Relaxed structures: Fm-3m Co(111) on Pmc21 InGaN2(010) [wurtzite (10-10)]

7 cells of Co(111) on 2 of InGaN2(010), with [2-31] along [10-1]; the film is strained by +2.0% and −4.0% in the plane and +1.1% along its normal. The learned potential PET-MAD placed the film on the substrate, for up to three pairs of terminations. DFT then relaxed up to 6 Å on each side of the interface, with the rest of the substrate held and the rest of the film rigid, and the same atoms of each slab alone.

The interface (Co42Ga16In16N32), relaxed in r2SCAN+rVV10:
106
Lattice="3.3411 5.4497 0 -3.3411 5.4497 0 0 0 48" pbc="T T F"
N -1.671 3.511 7.141
N 1.67 3.511 7.141
Ga -1.673 5.277 7.506
Ga 1.668 5.277 7.506
N -0.003 0.595 8.089
In 0.001 2.744 8.088
N -0.003 6.044 8.089
In 0.001 8.194 8.088
In -0.003 5.421 10.241
In -0.003 10.87 10.241
N -0.002 3.261 10.251
N -0.002 8.711 10.251
Ga -1.671 2.728 11.153
Ga 1.67 2.728 11.153
N -1.673 6.23 11.264
N 1.668 6.23 11.264
N -1.671 3.499 12.943
N 1.671 3.499 12.943
Ga -1.671 5.442 13.041
Ga 1.671 5.442 13.041
N 0 0.553 13.95
In 0 2.724 14.016
N 0 6.003 13.95
In 0 8.173 14.016
In 0 5.449 16.04
In 0 10.898 16.04
N 0 3.278 16.106
N 0 8.728 16.106
Ga -1.671 8.167 17.014
Ga 1.671 8.167 17.014
N -1.671 6.223 17.113
N 1.671 6.223 17.113
N -1.671 3.499 18.791
N 1.671 3.499 18.791
Ga -1.671 5.442 18.89
Ga 1.671 5.442 18.89
N 0 0.553 19.799
N 0 6.003 19.799
In 0 2.724 19.864
In 0 8.173 19.864
In 0 5.449 21.888
In 0 10.898 21.888
N 0 3.278 21.954
N 0 8.728 21.954
Ga -1.671 8.167 22.863
Ga 1.671 8.167 22.863
N -1.671 6.223 22.962
N 1.671 6.223 22.962
N -1.658 3.488 24.619
N 1.684 3.492 24.623
Ga -1.659 5.423 24.732
Ga 1.678 5.425 24.743
In 0.012 2.683 25.648
N 0.021 0.52 25.657
N 0 5.965 25.674
In 0.015 8.131 25.653
N 0.038 3.214 27.72
N 0.066 8.688 27.717
In -3.252 5.407 27.752
In 0.017 5.393 27.785
Ga -1.618 2.662 28.656
Ga -1.623 8.23 28.653
N 1.731 6.133 28.801
N -1.616 6.21 29.038
Co -3.027 5.884 30.597
Co 1.694 4.298 30.699
Co -0.746 5.092 30.665
Co 1.28 6.642 30.71
Co -0.217 2.819 30.819
Co -1.167 7.397 30.813
Co 0.716 8.95 30.793
Co 0.788 1.709 32.729
Co 0.337 4.066 32.741
Co -2.054 4.845 32.686
Co 2.253 5.616 32.697
Co -0.116 6.379 32.698
Co 1.756 7.944 32.758
Co -0.638 8.725 32.771
Co -0.567 1.481 34.77
Co 1.334 3.039 34.768
Co -1.043 3.82 34.764
Co 0.881 5.377 34.762
Co -1.511 6.154 34.755
Co 0.385 7.71 34.772
Co -0.081 10.047 34.761
Co -0.032 2.818 36.789
Co 1.878 4.375 36.789
Co -0.509 5.154 36.789
Co -2.896 5.932 36.789
Co 1.4 6.711 36.789
Co -0.986 7.489 36.789
Co 0.923 9.046 36.789
Co 0.923 1.78 38.833
Co -1.464 2.559 38.833
Co 0.446 4.116 38.833
Co -1.941 4.894 38.833
Co 2.355 5.673 38.833
Co -0.032 6.451 38.833
Co -0.509 8.787 38.833
Co -0.509 1.521 40.877
Co 1.4 3.078 40.877
Co -0.986 3.856 40.877
Co 0.923 5.413 40.877
Co -1.464 6.192 40.877
Co 0.446 7.749 40.877
Co -0.032 10.084 40.877

The strained slab of Fm-3m Co(111) alone (Co42), relaxed in r2SCAN+rVV10:
42
Lattice="3.3411 5.4497 0 -3.3411 5.4497 0 0 0 24" pbc="T T F"
Co -0.188 2.669 6.982
Co 1.722 4.226 6.982
Co -0.665 5.004 6.982
Co -3.051 5.783 6.982
Co 1.244 6.561 6.982
Co -1.142 7.34 6.982
Co 0.767 8.897 6.982
Co 0.798 1.654 8.948
Co 0.321 3.989 8.948
Co -2.066 4.768 8.948
Co 2.23 5.546 8.948
Co -0.157 6.325 8.948
Co 1.753 7.882 8.948
Co -0.634 8.66 8.948
Co -0.616 1.404 10.996
Co 1.293 2.961 10.996
Co -1.093 3.739 10.996
Co 0.816 5.296 10.996
Co -1.571 6.075 10.996
Co 0.339 7.632 10.996
Co -0.139 9.968 10.996
Co -0.114 2.715 13.022
Co 1.795 4.272 13.022
Co -0.592 5.05 13.022
Co -2.978 5.829 13.022
Co 1.318 6.607 13.022
Co -1.069 7.386 13.022
Co 0.84 8.943 13.022
Co 0.84 1.677 15.066
Co 0.363 4.012 15.066
Co -2.023 4.791 15.066
Co 2.272 5.569 15.066
Co -0.114 6.348 15.066
Co 1.795 7.905 15.066
Co -0.592 8.683 15.066
Co -0.592 1.417 17.11
Co 1.318 2.974 17.11
Co -1.069 3.753 17.11
Co 0.84 5.31 17.11
Co -1.546 6.088 17.11
Co 0.363 7.645 17.11
Co -0.114 9.981 17.11

The interface (Co42Ga16In16N32), relaxed in r2SCAN+rVV10:
106
Lattice="3.3411 5.4497 0 -3.3411 5.4497 0 0 0 48" pbc="T T F"
N 0.001 3.218 7.251
N 0.001 8.668 7.251
In -0.001 5.247 7.477
In -0.001 10.697 7.477
Ga -1.669 8.164 8.089
Ga 1.672 8.164 8.089
N -1.672 6.226 8.291
N 1.67 6.226 8.291
N -1.671 3.503 9.943
N 1.67 3.503 9.943
Ga -1.67 5.433 10.114
Ga 1.671 5.433 10.114
N 0 0.567 10.967
In 0 2.741 11.012
N 0 6.016 10.967
In 0 8.19 11.012
In 0 5.449 13.048
In 0 10.898 13.048
N 0 3.278 13.114
N 0 8.728 13.114
Ga -1.671 8.167 14.023
Ga 1.671 8.167 14.023
N -1.671 6.223 14.122
N 1.671 6.223 14.122
N -1.671 3.499 15.8
N 1.671 3.499 15.8
Ga -1.671 5.442 15.898
Ga 1.671 5.442 15.898
N 0 0.553 16.807
N 0 6.003 16.807
In 0 2.724 16.873
In 0 8.173 16.873
In 0 5.449 18.897
In 0 10.898 18.897
N 0 3.278 18.963
N 0 8.728 18.963
Ga -1.671 8.167 19.872
Ga 1.671 8.167 19.872
N -1.671 6.223 19.97
N 1.671 6.223 19.97
N -1.671 3.499 21.648
N 1.671 3.499 21.648
Ga -1.671 5.442 21.747
Ga 1.671 5.442 21.747
N 0 0.553 22.656
In 0 2.724 22.722
N 0 6.003 22.656
In 0 8.173 22.722
N 0.015 3.277 24.774
In 0.017 5.446 24.755
In -3.33 5.456 24.766
N 0.02 8.736 24.779
Ga -1.654 8.166 25.645
Ga -1.651 2.721 25.663
N -1.645 6.234 25.849
N 1.674 6.236 25.861
N -1.627 3.533 27.39
N 1.684 3.528 27.366
Ga -1.643 5.454 27.641
Ga 1.692 5.451 27.658
In 0.042 2.779 28.485
In 0.013 8.259 28.462
N 0.024 0.515 28.573
N 0.03 5.967 28.723
Co -0.359 1.014 30.518
Co 0.926 4.902 30.523
Co -1.337 5.696 30.474
Co 0.503 7.21 30.708
Co 0.015 9.595 30.711
Co 1.459 2.63 30.761
Co -1.01 3.312 30.779
Co -0.369 4.697 32.587
Co -2.744 5.473 32.608
Co 1.575 6.222 32.559
Co -0.874 6.997 32.639
Co 0.086 2.336 32.684
Co 1.993 3.91 32.685
Co 1.016 8.563 32.723
Co -1.282 2.112 34.692
Co 0.62 3.676 34.685
Co -1.751 4.455 34.67
Co 2.554 5.235 34.667
Co 0.169 6.012 34.656
Co -2.232 6.787 34.685
Co -0.343 8.342 34.696
Co -0.271 1.119 36.703
Co 1.638 2.676 36.703
Co -0.748 3.454 36.703
Co 1.161 5.011 36.703
Co -1.226 5.79 36.703
Co 0.683 7.347 36.703
Co 0.206 9.682 36.703
Co 0.206 2.416 38.747
Co 2.116 3.973 38.747
Co -0.271 4.752 38.747
Co -2.658 5.53 38.747
Co 1.638 6.309 38.747
Co -0.748 7.087 38.747
Co 1.161 8.644 38.747
Co -1.226 2.157 40.791
Co 0.684 3.714 40.791
Co -1.703 4.492 40.791
Co 2.593 5.271 40.791
Co 0.206 6.049 40.791
Co -2.18 6.828 40.791
Co -0.271 8.385 40.791
